Relaxed structures from a DFT study of an O vacancy holding one H in amorphous In-Ga-Zn oxide (In:Ga:Zn = 4:1:1)

They can include metastable forms and reference structures, such as a clean host or a free molecule. Learned potentials proposed many of the starting structures, and made any amorphous part.

A periodic cell (Ga12HIn48O101Zn12, charge +1), relaxed in r2SCAN:
174
Lattice="13.1555 0 0 0 13.1555 0 0 0 13.1555" pbc="T T T"
O 1.126 0.618 0.185
O 4.942 3.415 0.206
In 3.498 7.333 0.158
In 8.905 3.692 0.446
In 7.113 6.87 0.509
O 9.606 11.101 0.596
Ga 11.467 1.498 0.799
In 6.011 1.648 0.79
O 2.409 5.543 0.782
O 2.468 11.504 0.808
O 9.64 1.714 1.002
In 3.009 0.447 1.129
O 12.156 5.255 1.181
In 10.538 6.632 1.164
O 0.769 8.203 1.216
O 11.65 12.879 1.215
In 0.41 11.956 1.26
O 5.37 10.964 1.402
O 7.429 0.164 1.552
O 8.826 7.877 1.623
In 3.79 4.225 1.682
O 7.397 3.043 1.791
In 3.585 10.027 1.92
In 0.705 6.227 1.993
O 9.752 4.708 2.108
O 3.738 7.952 2.14
O 2.774 2.433 2.235
O 6.382 5.876 2.225
O 12.079 2.465 2.259
O 4.78 0.569 2.408
O 12.322 10.694 2.546
In 10.415 11.497 2.498
Ga 11.684 4.241 2.67
O 1.347 0.078 2.891
In 8.593 1.473 2.866
O 11.796 7.262 2.943
In 6.289 12.083 2.865
In 7.854 4.766 3.144
In 13.137 8.911 3.149
In 0.835 2.233 3.178
O 0.601 4.4 3.249
O 8.468 10.928 3.3
In 5.055 7.039 3.395
O 6.263 8.748 3.449
O 1.988 10.116 3.381
In 8.329 8.75 3.464
O 3.965 5.11 3.608
O 10.099 0.046 3.831
O 1.568 7.02 3.86
In 3.825 1.649 3.966
O 7.3 0.379 4.24
O 8.547 6.448 4.335
O 8.364 3.099 4.387
O 5.228 11.129 4.391
O 5.407 2.869 4.457
O 11.152 4.669 4.45
In 1.636 11.937 4.572
In 2.079 5.1 4.701
In 10.74 6.857 4.671
O 10.086 8.873 4.678
Zn 8.599 12.192 4.82
O 12.863 1.972 4.968
O 2.279 2.817 5.03
H 6.175 5.596 4.98
In 2.406 8.701 4.972
In 11.69 0.326 5.147
Ga 5.822 9.51 5.245
O 3.108 0.205 5.258
O 4.495 8.057 5.289
Ga 5.066 4.402 5.428
O 0.135 8.809 5.387
O 12.867 11.815 5.371
In 6.931 1.963 5.643
Zn 9.489 4.095 5.552
O 7.489 8.621 5.7
Ga 7.411 6.74 5.931
In 12.457 3.789 5.997
O 2.686 10.628 5.96
In 4.502 12.075 6.186
O 0.768 5.194 6.305
O 3.702 5.269 6.348
In 9.273 9.38 6.534
Ga 1.864 1.899 6.618
Zn 12.694 10.259 6.578
O 8.802 11.48 6.552
O 8.352 5.338 6.72
O 11.368 6.685 6.672
In 0.313 7.169 6.802
O 2.387 7.731 6.833
O 5.767 0.552 6.884
O 8.451 1.341 6.912
O 5.932 3.583 6.941
O 5.673 10.466 6.913
O 10.654 3.721 7.037
Ga 4.182 7.086 7.008
O 11.154 0.453 7.158
O 6.084 6.867 7.289
O 1.424 0.302 7.477
O 0.319 2.688 7.547
O 10.994 9.958 7.641
Zn 10.531 11.833 7.747
Zn 9.981 2.087 7.818
O 3.184 2.538 7.823
Ga 2.442 10.504 7.794
In 7.6 12.811 7.776
In 10.04 5.781 8.016
O 8.976 7.95 8.089
Zn 12.831 0.453 8.19
O 0.685 10.411 8.163
O 3.614 11.957 8.205
In 5.156 1.972 8.372
In 7.135 4.53 8.425
In 3.159 4.564 8.415
O 3.856 6.527 8.829
Zn 7.108 7.79 8.827
O 3.444 9.346 8.846
O 0.488 7.155 8.86
In 5.13 10.61 9.053
O 9.032 4.477 9.24
O 9.122 12.062 9.215
In 2.48 0.255 9.319
O 6.886 2.586 9.261
Ga 0.407 3.24 9.292
O 6.532 12.22 9.427
In 10.391 8.772 9.504
O 11.954 12.368 9.468
O 9.988 1.664 9.708
O 1.553 4.604 9.728
In 2.263 7.858 9.7
O 6.788 9.488 9.655
O 12.066 4.101 9.914
O 6.924 6.102 9.918
O 10.452 6.66 9.968
O 4.258 1.087 10.073
O 0.806 1.602 10.119
O 4.454 4.038 10.116
Ga 10.391 13.09 10.132
In 12.429 6.174 10.19
In 0.083 10.748 10.181
Ga 7.894 10.904 10.261
O 12.134 9.037 10.502
Zn 8.092 2.213 10.643
O 1.675 12.053 10.627
In 5.002 5.988 10.714
Zn 10.934 2.938 10.94
Zn 8.888 5.446 10.917
O 9.339 9.883 10.896
O 1.532 9.228 11.174
O 4.648 11.242 11.152
Zn 5.647 13.028 11.167
O 3.016 6.651 11.344
In 4.04 2.582 11.606
O 9.215 3.441 11.646
In 1.7 5.074 11.886
In 2.727 10.805 11.91
O 7.297 11.538 11.929
O 10.241 13.034 11.909
O 7.102 1.19 12.037
Ga 0.716 1.747 11.997
O 0.187 6.462 11.971
O 2.055 3.067 12.204
O 12.11 2.201 12.363
In 12.982 8.605 12.487
O 12.918 10.826 12.611
O 4.417 0.779 12.744
O 5.309 6.415 12.728
O 7.188 8.711 12.737
In 5.804 10.215 12.655
Zn 11.234 11.624 12.716
O 8.741 5.796 12.851
In 9.191 9.221 12.912
O 10.977 8.166 13.018
O 3.866 9.326 12.956
In 8.472 12.926 12.965

A periodic cell (Ga12HIn48O101Zn12, charge +1), relaxed in HSE06:
174
Lattice="13.1555 0 0 0 13.1555 0 0 0 13.1555" pbc="T T T"
In 3.567 7.316 0.143
O 1.151 0.619 0.179
O 4.908 3.406 0.233
In 8.921 3.703 0.452
In 7.14 6.876 0.513
O 9.614 11.1 0.589
Ga 11.47 1.508 0.812
In 6.015 1.662 0.777
O 2.418 5.567 0.767
O 2.465 11.503 0.8
O 9.653 1.739 1.033
In 3.014 0.441 1.125
O 12.171 5.299 1.203
In 10.558 6.662 1.193
O 0.721 8.213 1.224
O 11.656 12.888 1.212
In 0.412 11.968 1.257
O 5.341 10.95 1.428
O 7.423 0.164 1.544
O 8.846 7.876 1.637
In 3.718 4.193 1.681
O 7.406 3.046 1.774
In 3.552 10.002 1.89
In 0.73 6.247 1.991
O 9.76 4.724 2.097
O 3.771 7.943 2.11
O 12.112 2.493 2.238
O 6.421 5.902 2.227
O 2.756 2.405 2.255
O 4.779 0.587 2.391
In 10.427 11.504 2.484
O 12.33 10.715 2.565
Ga 11.707 4.257 2.667
O 1.325 0.072 2.892
In 8.586 1.477 2.858
In 6.25 12.118 2.854
O 11.781 7.288 2.968
In 7.867 4.768 3.13
In 13.123 8.92 3.144
In 0.829 2.229 3.201
O 0.641 4.403 3.225
O 8.524 10.908 3.288
In 5.057 7.021 3.384
O 2.002 10.104 3.377
O 6.285 8.706 3.476
In 8.336 8.756 3.46
O 3.954 5.099 3.575
O 10.108 0.042 3.825
O 1.587 7.025 3.842
In 3.816 1.633 3.973
O 7.314 0.389 4.224
O 8.35 3.103 4.38
O 11.158 4.68 4.436
O 8.555 6.409 4.361
O 5.345 11.14 4.436
O 5.378 2.837 4.508
In 1.648 11.924 4.553
In 2.09 5.105 4.68
In 10.736 6.853 4.681
O 10.06 8.845 4.702
Zn 8.593 12.173 4.794
O 12.802 2.004 4.951
O 2.261 2.778 5.036
H 6.169 5.561 4.957
In 2.401 8.695 4.968
In 11.695 0.326 5.124
O 3.167 0.118 5.182
O 4.479 8.042 5.26
Ga 5.828 9.482 5.254
O 0.136 8.801 5.384
O 12.898 11.849 5.389
Zn 9.477 4.12 5.539
Ga 5.08 4.379 5.467
In 6.937 1.944 5.641
O 7.492 8.613 5.719
Ga 7.412 6.737 5.93
In 12.438 3.809 5.993
O 2.675 10.613 5.956
O 0.747 5.215 6.237
In 4.515 12.046 6.192
O 3.701 5.25 6.345
In 9.263 9.374 6.54
O 8.76 11.47 6.545
Zn 12.693 10.259 6.564
Ga 1.855 1.984 6.674
O 8.347 5.348 6.743
O 11.375 6.663 6.668
In 0.319 7.162 6.795
O 2.387 7.721 6.816
O 5.768 0.539 6.895
O 8.423 1.337 6.946
O 5.607 10.406 6.935
O 5.967 3.57 6.957
O 10.641 3.713 7.018
Ga 4.173 7.069 6.982
O 11.156 0.42 7.133
O 6.066 6.873 7.255
O 1.455 0.369 7.498
O 0.342 2.768 7.546
O 10.982 9.962 7.625
Zn 10.478 11.824 7.734
Zn 9.993 2.069 7.804
O 3.223 2.593 7.819
Ga 2.433 10.513 7.787
In 7.588 12.797 7.782
In 10.034 5.798 8.012
Zn 12.842 0.309 8.128
O 8.981 7.962 8.099
O 0.673 10.494 8.152
O 3.606 11.958 8.204
In 5.168 1.965 8.368
In 7.16 4.515 8.436
In 3.169 4.581 8.453
O 3.851 6.537 8.82
Zn 7.097 7.791 8.8
O 0.487 7.179 8.853
O 3.395 9.367 8.876
In 5.103 10.596 9.062
O 9.05 4.497 9.246
O 9.106 12.047 9.219
In 2.487 0.246 9.341
O 6.845 2.62 9.313
Ga 0.423 3.225 9.311
O 6.521 12.195 9.419
In 10.4 8.771 9.505
O 11.945 12.367 9.483
O 9.977 1.652 9.702
O 1.54 4.625 9.729
In 2.257 7.858 9.714
O 6.75 9.474 9.658
O 12.084 4.076 9.935
O 6.907 6.096 9.88
O 10.505 6.667 9.934
O 4.25 1.108 10.068
Ga 10.375 13.082 10.127
O 0.869 1.622 10.152
O 4.415 4.063 10.166
In 12.46 6.135 10.16
In 0.09 10.757 10.179
Ga 7.866 10.876 10.26
O 12.11 9.097 10.518
O 1.681 12.039 10.625
Zn 8.09 2.209 10.658
In 5.014 5.994 10.7
Zn 10.932 2.917 10.944
Zn 8.911 5.44 10.925
O 9.296 9.836 10.883
O 1.517 9.228 11.179
O 4.639 11.234 11.168
Zn 5.631 13.025 11.163
O 3.039 6.664 11.341
In 4.025 2.59 11.619
O 9.22 3.434 11.662
In 1.715 5.103 11.88
O 0.199 6.478 11.932
In 2.719 10.792 11.908
O 7.282 11.521 11.928
O 10.207 13.024 11.9
O 7.101 1.172 12.046
Ga 0.729 1.772 12.02
O 2.054 3.106 12.226
O 12.115 2.183 12.369
In 12.968 8.613 12.48
O 12.919 10.833 12.633
O 4.413 0.796 12.744
O 5.358 6.429 12.693
In 5.793 10.222 12.681
Zn 11.239 11.648 12.717
O 8.739 5.796 12.845
O 7.189 8.74 12.804
In 9.194 9.226 12.911
O 3.861 9.319 12.948
O 10.97 8.169 13.019
In 8.451 12.896 12.961

A periodic cell (Ga12HIn48O101Zn12, charge -1), relaxed in r2SCAN:
174
Lattice="13.1555 0 0 0 13.1555 0 0 0 13.1555" pbc="T T T"
O 1.179 0.628 0.189
In 3.387 7.392 0.224
O 4.967 3.409 0.28
In 8.885 3.696 0.463
In 7.077 6.871 0.54
O 9.64 11.071 0.534
O 2.38 5.538 0.716
Ga 11.504 1.474 0.778
In 6.032 1.639 0.85
O 9.668 1.682 0.905
O 2.504 11.527 0.857
O 12.087 5.213 1.137
In 10.499 6.613 1.146
O 0.879 8.151 1.112
O 11.663 12.846 1.175
In 3.027 0.474 1.251
In 0.434 11.96 1.25
O 5.391 11.008 1.381
O 7.468 0.129 1.537
O 8.836 7.902 1.595
In 3.715 4.222 1.667
O 7.435 2.978 1.842
In 0.653 6.179 1.901
In 3.646 10.048 1.981
O 9.715 4.691 2.127
O 12.084 2.454 2.237
O 3.795 7.974 2.2
O 2.781 2.417 2.323
O 6.46 5.888 2.26
In 10.454 11.356 2.443
O 4.818 0.641 2.521
O 12.376 10.613 2.485
Ga 11.623 4.214 2.652
In 8.742 1.378 2.8
O 1.29 0.07 2.887
O 11.832 7.267 2.875
In 6.275 12.111 2.864
In 0.094 8.852 3.114
In 0.836 2.245 3.231
O 0.618 4.424 3.175
O 8.473 10.854 3.217
In 7.794 4.64 3.277
O 2.005 10.126 3.405
In 5.102 7.014 3.46
In 8.309 8.688 3.464
O 6.248 8.812 3.455
O 3.91 5.097 3.558
O 10.137 13.054 3.744
O 1.526 7.1 3.804
In 3.978 1.888 4.146
O 7.358 0.313 4.214
O 8.851 2.814 4.329
O 8.635 6.414 4.34
O 5.126 11.149 4.346
O 11.203 4.701 4.441
In 10.777 6.859 4.621
O 10.1 8.877 4.627
In 1.602 11.969 4.565
In 2.019 5.166 4.675
Zn 8.643 12.071 4.728
O 6.541 3.85 4.837
O 12.72 1.964 4.913
H 6.07 6.195 4.913
In 2.403 8.741 5.032
In 11.631 0.291 5.119
O 2.06 2.867 5.087
Ga 5.845 9.583 5.238
O 3.002 0.33 5.265
O 12.832 11.796 5.349
O 4.475 8.218 5.389
O 0.136 8.819 5.397
In 7.147 1.957 5.512
Ga 4.839 4.072 5.509
Zn 9.495 4.168 5.514
O 7.478 8.62 5.71
Ga 7.297 6.709 5.861
In 12.437 3.736 6.009
O 2.684 10.71 5.971
In 4.45 12.178 6.116
O 0.654 5.233 6.247
O 3.63 5.337 6.235
In 9.313 9.29 6.509
O 8.865 11.408 6.471
Ga 1.866 1.775 6.593
Zn 12.69 10.263 6.576
O 5.764 0.646 6.745
O 8.259 5.316 6.707
O 11.287 6.773 6.67
In 0.261 7.183 6.818
O 2.347 7.719 6.864
O 5.875 10.762 6.873
O 8.368 1.269 7.005
Ga 4.175 7.084 7.004
O 11.083 0.442 7.119
O 10.617 3.749 7.052
O 5.345 3.801 7.393
O 6.074 6.894 7.358
O 1.355 0.198 7.473
O 0.252 2.58 7.551
O 11.001 9.935 7.636
In 7.472 12.599 7.594
Zn 10.506 11.81 7.705
Zn 9.915 2.091 7.786
Ga 2.423 10.643 7.806
O 3.085 2.333 7.947
In 9.96 5.814 7.989
Zn 12.768 0.5 8.137
O 8.961 7.956 8.124
O 0.683 10.4 8.161
O 3.641 12.065 8.176
In 5.213 1.861 8.389
In 3.374 4.462 8.401
In 7.014 4.631 8.447
O 3.842 6.525 8.824
Zn 7.081 7.83 8.832
O 3.466 9.422 8.759
O 0.422 7.218 8.877
In 5.111 10.706 9.054
O 9.087 12.025 9.149
O 8.942 4.545 9.239
In 2.479 0.377 9.301
O 6.856 2.676 9.294
Ga 0.468 3.231 9.252
O 6.508 12.307 9.401
O 11.936 12.399 9.432
In 10.411 8.769 9.498
O 1.621 4.606 9.598
In 2.267 7.904 9.599
O 6.755 9.552 9.611
O 9.97 1.679 9.692
O 12.118 4.051 9.925
O 6.891 6.18 9.995
O 10.473 6.659 9.954
O 4.303 1.102 10.14
O 0.853 1.63 10.147
Ga 10.34 13.085 10.059
In 12.43 6.111 10.167
In 0.103 10.813 10.167
Ga 7.892 10.923 10.237
O 4.368 4.137 10.329
O 12.101 9.153 10.533
Zn 8.091 2.257 10.628
O 1.733 12.079 10.575
In 4.972 6.092 10.781
Zn 10.951 2.911 10.944
Zn 8.858 5.464 10.928
O 9.293 9.845 10.869
O 1.548 9.274 11.108
O 4.645 11.256 11.164
Zn 5.665 13.047 11.203
O 2.999 6.787 11.334
In 4.08 2.576 11.686
O 9.241 3.459 11.656
In 1.802 5.098 11.748
O 10.237 12.981 11.838
O 0.216 6.432 11.925
In 2.716 10.845 11.938
O 7.286 11.56 11.9
O 7.115 1.219 12.05
Ga 0.762 1.774 12.018
O 2.078 3.103 12.224
O 12.137 2.17 12.344
In 13.009 8.593 12.426
In 5.801 10.214 12.648
O 12.978 10.841 12.598
O 7.176 8.703 12.724
Zn 11.27 11.615 12.665
O 4.431 0.77 12.831
O 5.23 6.469 12.812
O 8.711 5.805 12.855
In 9.196 9.188 12.882
In 8.495 12.934 12.934
O 11.001 8.139 12.993
O 3.849 9.364 12.994

A periodic cell (Ga12HIn48O101Zn12, charge -1), relaxed in HSE06:
174
Lattice="13.1555 0 0 0 13.1555 0 0 0 13.1555" pbc="T T T"
O 1.196 0.605 0.163
In 3.581 7.309 0.155
O 4.747 3.384 0.419
In 8.837 3.718 0.442
In 7.157 6.902 0.532
O 2.389 5.609 0.641
O 9.624 11.109 0.551
Ga 11.506 1.513 0.786
O 2.472 11.481 0.814
In 5.965 1.684 0.883
O 9.691 1.766 0.969
In 3.036 0.4 1.233
O 12.123 5.271 1.227
In 10.542 6.681 1.186
O 0.752 8.198 1.163
In 0.414 11.965 1.232
O 11.657 12.888 1.175
O 5.336 10.981 1.399
O 7.46 0.156 1.54
O 8.877 7.93 1.634
O 7.399 3.003 1.801
In 3.345 4.129 1.782
In 0.711 6.222 1.916
In 3.586 9.974 1.907
O 9.681 4.72 2.075
O 3.813 7.917 2.125
O 12.153 2.526 2.202
O 6.568 5.972 2.262
O 2.769 2.209 2.386
In 10.453 11.435 2.447
O 4.839 0.607 2.493
O 12.346 10.65 2.484
Ga 11.45 4.192 2.576
In 8.725 1.398 2.804
In 6.253 12.125 2.844
O 1.215 0.013 2.888
O 1.229 4.383 2.917
O 11.787 7.337 2.905
In 0.048 8.89 3.115
O 8.506 10.914 3.231
In 0.841 2.218 3.264
In 7.736 4.607 3.262
In 5.111 6.985 3.418
O 6.249 8.779 3.426
In 8.292 8.801 3.434
O 2.013 10.1 3.382
O 4.005 5.067 3.576
O 1.521 7.098 3.8
O 10.148 13.085 3.786
O 7.358 0.368 4.195
In 3.981 1.791 4.187
O 8.851 2.874 4.277
O 11.36 4.728 4.345
O 5.309 11.152 4.408
O 8.773 6.109 4.513
In 1.628 11.937 4.549
In 10.802 6.875 4.643
O 10.033 8.846 4.649
In 2.109 5.194 4.668
Zn 8.611 12.126 4.761
O 12.66 2.006 4.891
O 6.554 3.852 4.88
H 6.133 6.167 4.878
In 2.381 8.723 5.008
In 11.666 0.288 5.141
O 2.039 2.784 5.113
O 3.124 0.153 5.16
Ga 5.81 9.497 5.238
O 4.426 8.134 5.266
Zn 9.459 4.328 5.428
O 0.112 8.796 5.398
O 12.861 11.803 5.356
In 7.169 1.977 5.504
Ga 4.832 4.017 5.497
O 7.495 8.577 5.639
Ga 7.258 6.691 5.905
In 12.408 3.774 5.987
O 2.656 10.653 5.968
O 0.657 5.242 6.137
In 4.509 12.099 6.144
O 3.646 5.29 6.254
In 9.249 9.34 6.504
O 8.757 11.455 6.52
Zn 12.684 10.258 6.57
Ga 1.773 1.905 6.698
O 11.308 6.734 6.681
O 5.818 0.607 6.797
In 0.279 7.155 6.804
O 2.352 7.709 6.838
O 8.452 1.348 6.95
O 8.154 5.363 6.866
O 5.665 10.499 6.909
O 10.572 3.826 6.955
Ga 4.152 7.073 6.973
O 11.116 0.434 7.137
O 6 7.058 7.314
O 5.367 3.777 7.425
O 1.355 0.279 7.486
O 0.215 2.687 7.579
O 10.956 9.97 7.607
Zn 10.464 11.831 7.715
In 7.571 12.804 7.73
Zn 9.965 2.181 7.792
Ga 2.418 10.604 7.799
O 3.078 2.372 7.97
In 9.921 5.837 7.983
O 8.945 8.014 8.112
Zn 12.772 0.435 8.195
O 0.666 10.443 8.157
O 3.623 12.037 8.181
In 5.171 1.852 8.392
In 3.422 4.455 8.424
In 7.078 4.487 8.499
O 3.846 6.503 8.814
Zn 7.057 7.832 8.8
O 3.399 9.417 8.838
O 0.469 7.154 8.857
In 5.104 10.642 9.033
O 6.936 2.501 9.219
O 9.087 12.09 9.192
In 2.476 0.338 9.314
Ga 0.481 3.267 9.3
O 9.028 4.481 9.255
O 6.503 12.25 9.39
In 10.377 8.811 9.484
O 11.93 12.368 9.491
O 1.696 4.578 9.637
In 2.271 7.864 9.636
O 10.048 1.702 9.674
O 6.739 9.523 9.675
O 6.923 6.121 9.911
O 10.432 6.695 9.92
O 12.165 4.125 9.99
O 4.267 1.116 10.146
O 0.844 1.63 10.144
Ga 10.366 13.119 10.094
In 12.384 6.207 10.174
In 0.097 10.769 10.172
Ga 7.855 10.931 10.246
O 4.484 4.072 10.319
O 12.107 9.083 10.483
O 1.718 12.045 10.569
Zn 8.092 2.232 10.664
In 5.014 6.05 10.706
Zn 10.956 2.964 10.941
Zn 8.872 5.472 10.907
O 9.299 9.898 10.868
O 1.52 9.247 11.134
O 4.64 11.238 11.158
Zn 5.609 13.048 11.212
O 3.055 6.742 11.309
In 4.037 2.599 11.733
O 9.226 3.442 11.665
In 1.762 5.129 11.752
O 0.204 6.474 11.909
In 2.722 10.804 11.899
O 7.257 11.576 11.907
O 10.18 13.045 11.865
Ga 0.753 1.772 12.02
O 7.081 1.244 12.078
O 2.034 3.13 12.225
O 12.135 2.176 12.345
In 12.988 8.614 12.446
O 12.913 10.85 12.575
O 5.388 6.481 12.688
In 5.793 10.227 12.662
Zn 11.236 11.681 12.674
O 4.422 0.766 12.819
O 8.737 5.816 12.831
O 7.21 8.768 12.801
In 9.215 9.238 12.883
O 3.863 9.322 12.95
In 8.438 12.945 12.937
O 10.975 8.15 12.965

A periodic cell (Ga12HIn48O101Zn12, charge +1), relaxed in r2SCAN:
174
Lattice="13.1555 0 0 0 13.1555 0 0 0 13.1555" pbc="T T T"
O 1.166 0.609 0.214
O 4.965 3.41 0.185
In 3.545 7.323 0.162
In 8.95 3.652 0.467
In 7.138 6.848 0.482
O 9.633 11.087 0.588
Ga 11.5 1.479 0.83
In 6.027 1.636 0.794
O 2.421 5.553 0.766
O 2.508 11.507 0.834
O 9.666 1.674 1.017
In 3.04 0.447 1.174
O 12.176 5.246 1.18
In 10.549 6.619 1.166
O 0.758 8.189 1.212
O 11.67 12.861 1.227
In 0.44 11.944 1.29
O 5.399 10.97 1.39
O 7.449 0.151 1.571
O 8.828 7.865 1.616
In 3.808 4.228 1.655
O 7.416 3.017 1.785
In 3.628 10.017 1.931
In 0.727 6.219 1.999
O 9.768 4.679 2.112
O 3.771 7.94 2.148
O 2.806 2.438 2.246
O 6.393 5.867 2.183
O 12.1 2.453 2.283
O 4.813 0.603 2.445
In 10.409 11.48 2.498
O 12.316 10.702 2.571
Ga 11.706 4.235 2.676
O 1.348 0.086 2.899
In 8.605 1.453 2.888
O 11.775 7.259 2.929
In 6.292 12.083 2.875
In 7.826 4.717 3.128
In 13.108 8.904 3.124
In 0.868 2.242 3.194
O 0.619 4.402 3.249
O 1.982 10.149 3.343
O 8.458 10.921 3.295
In 5.079 7.007 3.427
In 8.304 8.742 3.445
O 6.247 8.757 3.448
O 3.942 5.133 3.543
O 10.088 0.024 3.832
O 1.546 7.017 3.87
In 3.893 1.745 4.003
O 7.294 0.378 4.266
O 8.599 6.33 4.317
O 8.398 3.076 4.395
O 5.224 11.12 4.39
O 5.457 2.994 4.504
O 11.183 4.662 4.456
In 10.715 6.846 4.644
In 1.657 11.969 4.573
In 2.115 5.089 4.703
O 10.031 8.856 4.673
Zn 8.583 12.172 4.825
In 2.372 8.738 4.904
O 12.881 1.972 4.983
O 2.272 2.828 5.023
In 11.699 0.332 5.102
O 3.136 0.255 5.252
O 4.43 8.108 5.285
O 0.088 8.83 5.344
Ga 5.816 9.493 5.26
Ga 5.292 4.628 5.45
O 12.89 11.843 5.384
Zn 9.476 4.158 5.54
In 6.928 1.985 5.651
Ga 7.222 6.546 5.74
O 7.433 8.468 5.704
O 2.695 10.652 5.932
In 12.455 3.795 6.015
In 4.513 12.089 6.175
O 0.789 5.196 6.325
O 3.727 5.316 6.315
In 9.2 9.319 6.528
Ga 1.861 1.873 6.588
O 11.337 6.699 6.648
Zn 12.681 10.267 6.562
O 8.747 11.438 6.553
O 8.277 5.37 6.78
In 0.266 7.181 6.754
O 2.279 7.837 6.799
O 5.755 0.576 6.893
O 8.435 1.362 6.938
O 5.707 10.487 6.913
O 5.93 3.611 7.02
O 10.626 3.746 7.036
Ga 3.998 7.164 6.976
O 11.126 0.422 7.113
O 5.908 7.103 7.335
O 1.435 0.278 7.456
O 0.313 2.656 7.541
O 10.967 9.94 7.596
Zn 10.477 11.807 7.69
Zn 10.017 2.069 7.79
O 3.15 2.521 7.823
Ga 2.442 10.486 7.758
In 7.577 12.824 7.779
In 9.998 5.851 8.006
Zn 12.825 0.366 8.089
H 5.904 6.479 8.091
O 0.685 10.438 8.147
O 9.011 7.968 8.163
O 3.612 11.944 8.194
In 5.136 1.999 8.387
In 3.098 4.553 8.351
In 7.248 4.356 8.488
O 3.736 6.512 8.786
O 0.445 7.224 8.825
O 3.456 9.315 8.791
Zn 7.266 7.884 9.014
In 5.119 10.616 9.051
O 9.125 12.052 9.199
In 2.488 0.251 9.305
O 6.911 2.472 9.322
Ga 0.426 3.175 9.292
O 9.095 4.535 9.312
O 6.535 12.22 9.439
O 11.975 12.371 9.439
In 10.478 8.797 9.5
O 6.703 6.105 9.627
O 10.001 1.639 9.692
O 1.497 4.622 9.71
In 2.229 7.878 9.704
O 6.757 9.526 9.742
O 12.065 4.007 9.906
O 10.559 6.663 9.963
O 4.266 1.073 10.076
O 4.412 3.999 10.072
In 12.523 6.049 10.102
Ga 10.409 13.06 10.109
O 0.875 1.588 10.151
In 0.129 10.795 10.179
Ga 7.908 10.93 10.274
O 12.148 9.144 10.546
Zn 8.152 2.147 10.692
In 4.927 5.946 10.681
O 1.709 12.071 10.651
O 9.329 9.851 10.87
Zn 10.993 2.825 10.961
Zn 9.213 5.395 11.005
O 1.555 9.245 11.176
O 4.654 11.238 11.156
Zn 5.656 13.023 11.177
O 3.003 6.659 11.344
In 4.044 2.564 11.607
O 9.294 3.393 11.673
In 1.697 5.076 11.902
O 0.181 6.459 11.916
In 2.743 10.816 11.944
O 7.319 11.54 11.948
O 10.26 13.005 11.888
Ga 0.765 1.729 12.023
O 7.133 1.173 12.069
O 2.074 3.078 12.222
O 12.155 2.162 12.391
In 12.991 8.595 12.474
In 5.826 10.202 12.642
O 5.341 6.402 12.664
O 7.207 8.689 12.714
O 12.966 10.826 12.657
Zn 11.277 11.624 12.722
O 4.433 0.768 12.759
O 8.805 5.779 12.85
In 9.209 9.213 12.896
O 10.986 8.152 13.013
O 3.89 9.318 12.961
In 8.507 12.911 12.992
